Relaxed structures: I4/mmm Pa(110) on Fd-3m LiGa(111)

7 cells of Pa(110) on 4 of LiGa(111), with [1-1-2] along [10-1]; the film is strained by +3.2% and +2.8% in the plane and −2.8% along its normal. The learned potential PET-MAD placed the film on the substrate, for up to three pairs of terminations. DFT then relaxed up to 6 Å on each side of the interface, with the rest of the substrate held and the rest of the film rigid, and the same atoms of each slab alone.

The interface (Ga32Li32Pa35), relaxed in r2SCAN+rVV10:
99
Lattice="8.682 0 0 -4.341 7.5188 0 0 0 40.32" pbc="T T F"
Li 4.338 0.001 7.161
Li 8.679 0.001 7.161
Li 2.167 3.76 7.161
Li 6.508 3.76 7.161
Ga 2.169 1.25 8.203
Ga 6.51 1.25 8.203
Ga -0.001 5.01 8.203
Ga 4.34 5.01 8.203
Ga 0 2.504 8.917
Ga 4.341 2.504 8.917
Ga -2.17 6.263 8.917
Ga 2.171 6.263 8.917
Li 2.168 3.758 9.895
Li 6.509 3.758 9.895
Li -0.003 7.517 9.895
Li 4.338 7.517 9.895
Li 2.166 1.25 10.848
Li 6.507 1.25 10.848
Li -0.005 5.01 10.848
Li 4.336 5.01 10.848
Ga -0.001 2.504 11.726
Ga 4.34 2.504 11.726
Ga -2.171 6.263 11.726
Ga 2.17 6.263 11.726
Ga 0 0 12.613
Ga 4.341 0 12.613
Ga -2.171 3.759 12.613
Ga 2.171 3.759 12.613
Li 2.171 1.253 13.499
Li 6.511 1.253 13.499
Li 0 5.013 13.499
Li 4.341 5.013 13.499
Li 0 2.506 14.385
Li 4.341 2.506 14.385
Li -2.17 6.266 14.385
Li 2.171 6.266 14.385
Ga 0 0 15.271
Ga 4.341 0 15.271
Ga -2.171 3.759 15.271
Ga 2.171 3.759 15.271
Ga 2.188 1.236 16.183
Ga 6.535 1.238 16.182
Ga 0.02 5 16.175
Ga 4.36 5.005 16.18
Li 0.015 2.506 17.19
Li 4.386 2.513 17.175
Li 2.163 6.233 17.205
Li -2.185 6.279 17.213
Li 2.197 3.698 17.849
Li 4.329 0.016 17.864
Li 8.611 0.026 17.855
Li -2.119 3.789 17.864
Ga 0.052 5.017 18.929
Ga 4.336 5.015 18.92
Ga 2.117 1.218 18.979
Ga 6.471 1.302 18.983
Ga 4.082 2.534 19.923
Ga 0.006 2.521 19.996
Ga -2.055 5.984 19.965
Ga 2.339 6.458 19.964
Li 2.055 4.068 20.248
Li -4.009 7.459 20.244
Li 4.305 0.008 20.331
Li 6.274 3.484 20.261
Pa 4.294 5.053 22.421
Pa 7.942 0.803 22.797
Pa 4.944 1.888 22.817
Pa 1.772 2.749 22.793
Pa -1.17 4.028 22.783
Pa 1.227 6.051 22.823
Pa -1.956 7.184 22.802
Pa 3.044 4.007 25.341
Pa -3.157 6.155 25.339
Pa 3.669 0.796 25.374
Pa 0.556 1.826 25.423
Pa 6.14 2.962 25.381
Pa -0.073 5.083 25.395
Pa 2.407 7.227 25.389
Pa 2.029 0.192 28.138
Pa 7.611 1.266 28.138
Pa 4.51 2.341 28.138
Pa 1.409 3.415 28.138
Pa -1.692 4.489 28.138
Pa 3.89 5.563 28.138
Pa 0.789 6.637 28.138
Pa 6.355 0.189 30.77
Pa 3.255 1.263 30.77
Pa 0.154 2.337 30.77
Pa 5.735 3.411 30.77
Pa 2.634 4.485 30.77
Pa -0.466 5.559 30.77
Pa -3.567 6.633 30.77
Pa 1.999 0.206 33.381
Pa 7.581 1.28 33.381
Pa 4.48 2.354 33.381
Pa 1.379 3.428 33.381
Pa -1.721 4.502 33.381
Pa 3.86 5.576 33.381
Pa 0.759 6.651 33.381

The strained slab of I4/mmm Pa(110) alone (Pa35), relaxed in r2SCAN+rVV10:
35
Lattice="8.682 0 0 -4.341 7.5188 0 0 0 24" pbc="T T F"
Pa 1.829 0.458 6.669
Pa 7.41 1.533 6.671
Pa 4.308 2.606 6.668
Pa 1.21 3.681 6.67
Pa -1.891 4.753 6.668
Pa 3.693 5.828 6.67
Pa 0.589 6.902 6.669
Pa 6.173 0.464 9.268
Pa 3.071 1.538 9.265
Pa -0.03 2.611 9.267
Pa 5.552 3.687 9.266
Pa 2.451 4.761 9.266
Pa -0.647 5.834 9.266
Pa -3.75 6.908 9.266
Pa 1.822 0.443 12.011
Pa 7.403 1.517 12.011
Pa 4.303 2.591 12.011
Pa 1.202 3.666 12.011
Pa -1.899 4.74 12.011
Pa 3.683 5.814 12.011
Pa 0.582 6.888 12.011
Pa 6.148 0.439 14.644
Pa 3.048 1.514 14.644
Pa -0.053 2.588 14.644
Pa 5.528 3.662 14.644
Pa 2.427 4.736 14.644
Pa -0.673 5.81 14.644
Pa -3.774 6.884 14.644
Pa 1.792 0.457 17.255
Pa 7.374 1.531 17.255
Pa 4.273 2.605 17.255
Pa 1.172 3.679 17.255
Pa -1.929 4.753 17.255
Pa 3.653 5.827 17.255
Pa 0.552 6.901 17.255
